Relaxed crystal structures

La3Ga5SiO14 (P3), relaxed in HSE06:
{"group": "P3", "cell": {"a": 8.193, "c": 5.084}, "sites": [["La", "3d", 0.3283, 0.0794, 0], ["Ga", "1a", 0, 0, 0.4826], ["Ga", "1b", "1/3", "2/3", 1.012], ["Ga", "3d", 0.0948, 0.6628, 0.5011], ["Si", "1c", "2/3", "1/3", 0.5544], ["O", "1a", 0, 0, 0.8384], ["O", "1c", "2/3", "1/3", 0.238], ["O", "3d", -0.0047, 0.7946, 0.329], ["O", "3d", 0.1183, 0.5119, 0.2591], ["O", "3d", 0.2086, 0.4392, 0.7878], ["O", "3d", 0.5108, 0.3763, 0.6915]]}

LaGaTe2 (P21/m), relaxed in HSE06:
{"group": "P2_1/m", "cell": {"a": 6.287, "b": 4.545, "c": 8.833, "beta": 110.35}, "sites": [["La", "2e", 0.1377, 0.25, 0.292], ["Ga", "2e", 0.2651, 0.25, 0.813], ["Te", "2e", 0.7068, 0.25, 0.422], ["Te", "2e", 0.7256, 0.25, 0.93]]}

LaGaTe2 (Pmc21), relaxed in HSE06:
{"group": "Pmc2_1", "cell": {"a": 4.446, "b": 12.511, "c": 9.038}, "sites": [["La", "2b", 0.5, 0.9545, 0.322], ["La", "2a", 0, 0.5994, 0.6563], ["Ga", "2a", 0, 0.7295, 0.1081], ["Ga", "2b", 0.5, 0.6823, 1.0119], ["Te", "2a", 0, 0.9459, 0.0511], ["Te", "2a", 0, 0.7769, 0.3946], ["Te", "2b", 0.5, 0.4802, 0.8955], ["Te", "2b", 0.5, 0.7775, 0.7408]]}

La3GaTe2 (Fddd), relaxed in HSE06:
{"group": "Fddd", "origin": 2, "cell": {"a": 9.183, "b": 12.877, "c": 27.012}, "sites": [["La", "16e", 0.3589, 0.125, 0.125], ["La", "32h", 0.1171, 0.3676, 0.211], ["Ga", "16g", 0.125, 0.125, 0.0414], ["Te", "16g", 0.125, 0.125, 0.3776], ["Te", "16g", 0.125, 0.125, 0.5441]]}

La3GaTe2 (C2/m), relaxed in HSE06:
{"group": "C2/m", "cell": {"a": 7.838, "b": 13.554, "c": 7.958, "beta": 109.14}, "sites": [["La", "4i", 0.2331, 0, 0.2333], ["La", "8j", 0.2508, 0.3279, 0.2361], ["Ga", "4g", 0, 0.1679, 0], ["Te", "2b", 0, 0.5, 0], ["Te", "2c", 0, 0, 0.5], ["Te", "4h", 0, 0.6612, 0.5]]}

La3Ga5HfO14 (P321), relaxed in HSE06:
{"group": "P321", "cell": {"a": 8.299, "c": 5.159}, "sites": [["La", "3e", 0.4256, 0, 0], ["Ga", "2d", "1/3", "2/3", 0.4682], ["Ga", "3f", 0.7529, 0, 0.5], ["Hf", "1a", 0, 0, 0], ["O", "2d", "1/3", "2/3", 0.8175], ["O", "6g", 0.083, 0.2281, 0.7568], ["O", "6g", 0.1453, 0.6853, 0.3034]]}
